Relaxed structures: NiAl(110) on SrF2(111) (fluorite structure)

The metal film is strained to fit the substrate, and the learned potential PET-MAD placed it. DFT then relaxed the substrate's upper half and the film's two nearest planes, with the rest of the film rigid.

The substrate's slab alone (48 F and 24 Sr atoms), relaxed in r2SCAN+rVV10:
72
Lattice="-4.0753 7.0586 0 -10.1882 -10.5879 0 0 0 28.0091" pbc="T T F"
F -10.181 -8.236 5.5
F -12.219 -4.706 5.5
F -8.144 -4.706 5.5
F -10.181 -1.177 5.5
F -6.106 -1.177 5.5
F -2.031 -1.177 5.5
F -8.144 2.352 5.5
F -4.069 2.352 5.5
Sr -10.184 -5.882 6.324
Sr -6.109 -5.882 6.324
Sr -12.222 -2.353 6.324
Sr -8.146 -2.353 6.324
Sr -4.071 -2.353 6.324
Sr -6.109 1.176 6.324
Sr -2.033 1.176 6.324
Sr -4.071 4.706 6.324
F -12.22 -7.058 7.173
F -8.145 -7.058 7.173
F -14.258 -3.529 7.173
F -10.183 -3.529 7.173
F -6.107 -3.529 7.173
F -8.145 0.001 7.173
F -4.07 0.001 7.173
F -6.108 3.53 7.173
F -10.187 -5.883 8.812
F -6.111 -5.883 8.812
F -12.224 -2.354 8.812
F -8.149 -2.354 8.812
F -4.074 -2.354 8.812
F -6.111 1.176 8.812
F -2.036 1.176 8.812
F -4.074 4.705 8.812
Sr -8.151 -7.059 9.662
Sr -10.188 -3.529 9.662
Sr -6.113 -3.529 9.662
Sr -8.151 0 9.662
Sr -4.075 0 9.662
Sr 0 0 9.662
Sr -6.113 3.529 9.662
Sr -2.038 3.529 9.662
F -10.187 -8.235 10.514
F -12.225 -4.706 10.514
F -8.149 -4.706 10.514
F -10.187 -1.176 10.514
F -6.112 -1.176 10.514
F -2.036 -1.176 10.514
F -8.149 2.353 10.514
F -4.074 2.353 10.514
F -8.149 -7.062 12.153
F -10.187 -3.533 12.153
F -6.111 -3.533 12.153
F -8.149 -0.004 12.153
F -4.074 -0.004 12.153
F -6.111 3.525 12.153
F -2.036 3.525 12.153
F -4.074 7.055 12.153
Sr -10.189 -8.238 13.002
Sr -12.226 -4.708 13.002
Sr -8.151 -4.708 13.002
Sr -10.189 -1.179 13.002
Sr -6.114 -1.179 13.002
Sr -2.038 -1.179 13.002
Sr -8.151 2.35 13.002
Sr -4.076 2.35 13.002
F -10.188 -5.885 13.824
F -6.113 -5.885 13.824
F -12.226 -2.355 13.824
F -8.15 -2.355 13.824
F -4.075 -2.355 13.824
F -6.113 1.174 13.824
F -2.038 1.174 13.824
F -4.075 4.703 13.824

The strained film alone (40 Al and 40 Ni atoms), relaxed in r2SCAN+rVV10:
80
Lattice="-4.0753 7.0586 0 -10.1882 -10.5879 0 0 0 28.0091" pbc="T T F"
Al -9.975 -9.622 16.047
Al -7.938 -7.504 16.047
Al -5.9 -5.387 16.047
Al -10.994 -5.034 16.047
Al -3.862 -3.269 16.047
Al -8.957 -2.916 16.047
Al -1.825 -1.152 16.047
Al -6.919 -0.799 16.047
Al -4.881 1.319 16.047
Al -2.844 3.436 16.047
Ni -10.485 -7.328 16.275
Ni -8.447 -5.211 16.275
Ni -6.41 -3.093 16.275
Ni -11.504 -2.74 16.275
Ni -4.372 -0.976 16.275
Ni -9.466 -0.623 16.275
Ni -2.334 1.142 16.275
Ni -7.429 1.495 16.275
Ni -5.391 3.613 16.275
Ni -3.353 5.73 16.275
Al -9.466 -6.27 18.146
Al -7.428 -4.152 18.146
Al -12.522 -3.799 18.146
Al -5.391 -2.034 18.146
Al -10.485 -1.681 18.146
Al -3.353 0.083 18.146
Al -8.447 0.436 18.146
Al -1.315 2.201 18.146
Al -6.409 2.554 18.146
Al -4.372 4.671 18.146
Ni -8.957 -8.564 18.176
Ni -6.919 -6.446 18.176
Ni -12.013 -6.093 18.176
Ni -4.881 -4.328 18.176
Ni -9.975 -3.975 18.176
Ni -2.844 -2.211 18.176
Ni -7.938 -1.858 18.176
Ni -0.806 -0.093 18.176
Ni -5.9 0.26 18.176
Ni -3.863 2.377 18.176
Al -9.975 -9.623 20.146
Al -7.937 -7.505 20.146
Ni -10.485 -7.329 20.146
Al -5.9 -5.388 20.146
Ni -8.447 -5.211 20.146
Al -10.994 -5.035 20.146
Al -3.862 -3.27 20.146
Ni -6.409 -3.094 20.146
Al -8.956 -2.917 20.146
Ni -11.503 -2.74 20.146
Al -1.824 -1.152 20.146
Ni -4.372 -0.976 20.146
Al -6.919 -0.799 20.146
Ni -9.466 -0.623 20.146
Ni -2.334 1.142 20.146
Al -4.881 1.318 20.146
Ni -7.428 1.495 20.146
Al -2.843 3.436 20.146
Ni -5.39 3.612 20.146
Ni -3.353 5.73 20.146
Ni -8.956 -8.564 22.166
Ni -6.919 -6.446 22.166
Al -9.466 -6.27 22.166
Ni -12.013 -6.093 22.166
Ni -4.881 -4.329 22.166
Al -7.428 -4.152 22.166
Ni -9.975 -3.976 22.166
Al -12.522 -3.799 22.166
Ni -2.843 -2.211 22.166
Al -5.39 -2.035 22.166
Ni -7.937 -1.858 22.166
Al -10.485 -1.682 22.166
Ni -0.806 -0.094 22.166
Al -3.353 0.083 22.166
Ni -5.9 0.259 22.166
Al -8.447 0.436 22.166
Al -1.315 2.2 22.166
Ni -3.862 2.377 22.166
Al -6.409 2.553 22.166
Al -4.372 4.671 22.166
